Relaxed structures: Im-3m Li(100) on P4/nmm ZrSiS(001)

1 cell of Li(100) on 1 of ZrSiS(001), with [010] along [100]; the film is strained by +2.0% and +2.0% in the plane and −2.9% along its normal. The learned potential PET-MAD placed the film on the substrate, for up to three pairs of terminations. DFT then relaxed up to 6 Å on each side of the interface, with the rest of the substrate held and the rest of the film rigid, and the same atoms of each slab alone.

The interface (Li7S4Si4Zr4), relaxed in r2SCAN+rVV10:
19
Lattice="3.5438 0 0 0 3.5438 0 0 0 40.32" pbc="T T F"
S 1.773 0.002 7.13
Zr 0.002 1.774 8.086
Si 3.542 0.001 10.247
Si 1.772 1.772 10.247
Zr 1.772 0 12.408
S 0 1.772 13.292
S 1.772 0 15.275
Zr 0 1.772 16.159
Si 0.001 0 18.343
Si 1.773 1.771 18.342
Zr 1.774 3.543 20.453
S 0.003 1.771 21.557
Li 0.011 3.542 23.229
Li 1.793 1.768 24.99
Li 0.027 3.537 26.614
Li 1.804 1.763 28.346
Li 0.032 3.538 29.985
Li 1.806 1.774 31.596
Li 0.034 0.004 33.389

The strained slab of Im-3m Li(100) alone (Li7), relaxed in r2SCAN+rVV10:
7
Lattice="3.5438 0 0 0 3.5438 0 0 0 24" pbc="T T F"
Li 0.045 3.54 6.848
Li 1.817 1.763 8.671
Li 0.044 3.529 10.376
Li 1.815 1.752 11.997
Li 0.043 3.528 13.636
Li 1.817 1.763 15.248
Li 0.044 3.538 17.04
